Relaxed surfaces of FNNb (P4/mmm)

Miller indices refer to the conventional cell with roughly a = 3.0 Å, c = 4.1 Å. A slab's termination, or an adsorbate's site, needn't be the most stable one. Unless it was free, the lattice is the bulk crystal's, which may come from another functional.

A (001) slab (8 F, 8 N and 8 Nb atoms), relaxed in r2SCAN+rVV10:
24
Lattice="4.1866 0 0 0 4.1866 0 0 0 31.2778" pbc="T T F"
F 0 0 7.431
Nb 0 0 9.321
N 2.093 0 9.446
N 0 2.093 9.446
Nb 2.093 2.093 9.552
F 0 0 11.491
F 2.093 2.093 11.547
Nb 0 0 13.541
N 2.093 0 13.581
N 0 2.093 13.581
Nb 2.093 2.093 13.612
F 0 0 15.616
F 2.093 2.093 15.662
Nb 0 0 17.666
N 2.093 0 17.697
N 0 2.093 17.697
Nb 2.093 2.093 17.737
F 0 0 19.73
F 2.093 2.093 19.787
Nb 0 0 21.726
N 2.093 0 21.831
N 0 2.093 21.831
Nb 2.093 2.093 21.957
F 2.093 2.093 23.847

A (110) slab (8 F, 8 N and 8 Nb atoms), relaxed in r2SCAN+rVV10:
24
Lattice="4.1244 0 0 0 4.1866 0 0 0 29.4332" pbc="T T F"
F 0 0 7.21
N 2.062 2.093 7.366
Nb 2.062 0 7.525
Nb 2.062 2.093 9.435
N 2.062 0 9.452
F 0 2.093 9.51
F 0 0 11.56
Nb 2.062 0 11.598
N 2.062 2.093 11.587
N 2.062 0 13.636
F 0 2.093 13.697
Nb 2.062 2.093 13.704
F 0 0 15.736
Nb 2.062 0 15.73
N 2.062 2.093 15.798
N 2.062 0 17.846
Nb 2.062 2.093 17.835
F 0 2.093 17.874
F 0 0 19.923
Nb 2.062 0 19.998
N 2.062 2.093 19.981
Nb 2.062 2.093 21.908
N 2.062 0 22.067
F 0 2.093 22.223

A (213) slab (11 F, 11 N and 11 Nb atoms), relaxed in r2SCAN+rVV10 with the first 14 atoms held:
33
Lattice="5.877 0 0 1.4912 6.4495 0 0 0 26.2237" pbc="T T F"
F 2.895 3.407 11.205
N 5.833 3.407 11.205
Nb 5.833 5.446 11.681
F 1.403 1.034 12.158
N 4.342 1.034 12.158
Nb 4.342 3.073 12.635
F 1.403 5.111 13.112
N 4.342 5.111 13.112
Nb 2.851 0.7 13.589
N 2.851 2.738 14.065
F 5.789 2.738 14.065
Nb 2.851 4.776 14.542
N 1.359 0.365 15.019
F 4.298 0.365 15.019
F 2.703 5.923 7.194
F 6.269 4.064 8.268
Nb 3.026 6.336 8.989
F 4.444 1.631 9.302
N 1.536 1.688 9.368
Nb 1.315 3.638 9.853
F 4.559 5.666 10.04
N 1.617 5.737 10.186
Nb 5.721 1.356 10.693
Nb 1.326 2.405 15.491
N 1.396 4.42 16.136
F 4.255 4.601 16.186
Nb 5.769 0.022 16.295
N 5.501 2.133 16.683
F 2.517 2.028 17.277
Nb 5.753 4.285 17.526
Nb 4.339 1.751 18.092
N 6.043 6.153 18.06
N 5.037 3.226 19.016

A (211) slab (20 F, 20 N and 20 Nb atoms), relaxed in r2SCAN+rVV10:
60
Lattice="5.877 0 0 2.8066 9.7582 0 0 0 27.3857" pbc="T T F"
F 7.853 9.264 6.675
N 5.011 4.853 7.573
F 4.178 1.852 8.088
Nb 7.343 8.248 8.186
Nb 5.576 3.281 8.379
F 5.576 7.35 8.359
N 1.438 2.311 8.61
N 2.741 6.994 8.673
Nb 4.334 5.816 9.154
Nb 2.745 1.08 9.379
F 2.808 4.552 9.835
N 7.18 9.315 9.77
F 4.245 9.371 9.822
N 5.512 4.191 10.064
Nb 1.469 3.204 10.612
Nb 2.856 8.006 10.627
N 2.979 1.833 11.133
N 4.385 6.725 11.092
F 5.97 1.746 11.196
F 7.271 6.666 11.172
Nb 4.474 0.45 11.752
Nb 5.786 5.358 11.796
F 5.791 8.911 12.376
N 1.455 4.075 12.467
F 4.371 4.06 12.51
N 2.857 8.911 12.463
Nb 4.367 7.573 13.039
Nb 2.946 2.68 13.072
N 4.409 1.34 13.683
F 1.471 1.362 13.686
F 2.915 6.252 13.7
N 5.854 6.274 13.703
Nb 0.019 0.041 14.346
Nb 1.44 4.934 14.313
N 2.93 3.538 14.919
F 5.892 3.553 14.876
N 4.335 8.461 14.922
F 7.279 8.461 15.01
Nb 4.476 2.255 15.59
Nb 5.788 7.164 15.634
F 2.992 0.948 16.214
F 4.293 5.868 16.19
N 5.878 0.889 16.294
N 7.284 5.781 16.253
Nb 2.916 4.41 16.774
Nb 4.336 9.366 16.759
N 4.751 3.422 17.322
F 1.577 3.061 17.55
F 2.947 8.001 17.563
N 5.89 8.056 17.616
Nb 7.518 6.534 18.007
Nb 5.929 1.798 18.232
N 1.645 0.62 18.712
N 2.948 5.303 18.775
F 4.687 0.264 19.027
Nb 4.686 4.333 19.006
Nb 5.726 9.124 19.2
F 6.085 5.762 19.297
N 5.251 2.76 19.813
F 5.216 8.108 20.71

A (100) slab (10 F, 10 N and 10 Nb atoms), relaxed in r2SCAN+rVV10:
30
Lattice="4.1244 0 0 0 5.9208 0 0 0 29.5819" pbc="T T F"
F 0 0 7.044
Nb 2.062 0 7.684
N 2.062 1.446 8.816
N 2.062 4.475 8.816
F 0 2.96 10.249
Nb 2.062 2.96 10.281
F 0 0 10.38
Nb 2.062 0 10.454
N 2.062 1.519 11.826
N 2.062 4.402 11.826
F 0 0 13.297
Nb 2.062 0 13.288
F 0 2.96 13.315
Nb 2.062 2.96 13.325
N 2.062 1.48 14.791
N 2.062 4.441 14.791
F 0 0 16.267
Nb 2.062 0 16.257
F 0 2.96 16.285
Nb 2.062 2.96 16.294
N 2.062 1.442 17.756
N 2.062 4.479 17.756
Nb 2.062 2.96 19.128
F 0 2.96 19.202
F 0 0 19.333
Nb 2.062 0 19.301
N 2.062 1.515 20.765
N 2.062 4.406 20.765
Nb 2.062 2.96 21.897
F 0 2.96 22.537

A (111) slab (16 F, 16 N and 16 Nb atoms), relaxed in r2SCAN+rVV10:
48
Lattice="5.0769 0 0 1.6244 7.6283 0 0 0 29.7132" pbc="T T F"
F 0.3 0.1 7.089
N 0.77 2.723 8.281
N 4.179 6.414 8.327
Nb 1.53 0.717 8.376
Nb 5.106 4.626 8.556
F 3.293 1.529 9.103
F 1.732 5.337 9.213
Nb 4.986 2.228 10.095
N 0.763 0.347 10.153
N 4.217 4.208 10.193
Nb 3.36 6.158 10.205
F 1.604 2.993 11.088
F 4.984 6.895 11.165
Nb 3.257 3.762 12.049
Nb 5.042 0.002 12.102
N 4.164 1.889 12.057
N 2.419 5.696 12.059
F 1.651 0.744 12.991
F 4.942 4.543 12.985
N 2.435 3.403 13.898
Nb 1.535 5.284 13.924
N 5.817 7.228 13.908
Nb 3.311 1.507 13.967
F 3.24 6.051 14.833
F 4.984 2.266 14.88
Nb 4.913 6.81 15.746
N 2.407 1.09 15.806
Nb 1.612 3.034 15.789
N 5.789 4.915 15.815
F 3.282 3.774 16.728
F 6.573 7.573 16.722
Nb 1.557 0.687 17.611
N 0.729 2.621 17.654
Nb 4.967 4.556 17.664
N 4.06 6.429 17.657
F 3.24 1.422 18.549
F 1.543 5.324 18.625
Nb 4.864 2.159 19.508
N 4.007 4.11 19.52
N 0.76 0.342 19.56
Nb 3.238 6.089 19.618
F 1.415 2.981 20.5
F 4.931 6.789 20.61
Nb 3.118 3.691 21.158
Nb 6.694 7.601 21.337
N 4.045 1.903 21.386
N 2.377 5.594 21.432
F 1.223 0.589 22.625

A (111) slab (8 F, 8 N and 8 Nb atoms), relaxed in r2SCAN+rVV10 with the first 9 atoms held:
24
Lattice="4.1866 0 0 2.0933 4.6252 0 0 0 28.7799" pbc="T T F"
Nb 2.093 4.569 12.057
N 4.187 4.569 12.057
F 4.187 1.783 12.99
N 2.093 3.622 13.923
Nb 4.187 3.622 13.923
F 2.093 0.836 14.857
Nb 2.093 2.675 15.79
N 4.187 2.675 15.79
F 2.093 4.514 16.723
F 4.187 0.527 7.061
Nb 4.187 1.823 8.41
N 2.093 1.977 8.405
F 4.187 3.746 9.143
Nb 2.093 0.933 10.124
N 4.187 0.887 10.141
F 2.093 2.724 11.162
Nb 4.187 1.735 17.635
N 2.093 1.736 17.662
F 4.187 3.563 18.604
Nb 2.093 0.765 19.543
N 4.187 0.757 19.524
F 2.093 2.598 20.563
Nb 2.093 4.468 21.215
N 4.187 4.533 21.489

A (112) slab (10 F, 10 N and 10 Nb atoms), relaxed in r2SCAN+rVV10 with the first 15 atoms held:
30
Lattice="4.1866 0 0 0 5.877 0 0 0 29.4708" pbc="T T F"
Nb 0 1.359 11.797
N 2.093 1.359 11.797
F 2.093 4.298 11.797
F 0 2.807 13.266
N 0 5.745 13.266
Nb 2.093 5.745 13.266
F 2.093 1.315 14.735
Nb 0 4.254 14.735
N 2.093 4.254 14.735
N 0 2.763 16.204
Nb 2.093 2.763 16.204
F 0 5.701 16.204
Nb 0 1.271 17.674
N 2.093 1.271 17.674
F 2.093 4.21 17.674
N 0 5.611 7.216
Nb 2.093 5.7 7.514
F 2.093 1.506 8.613
Nb 0 4.378 8.915
N 2.093 4.37 8.878
N 0 2.771 10.254
Nb 2.093 2.833 10.323
F 0 5.768 10.349
F 0 2.591 19.232
N 0 5.583 19.183
Nb 2.093 5.686 19.282
N 2.093 4.067 20.45
Nb 0 4.164 20.54
F 2.093 1.145 20.606
F 0 4.809 22.276
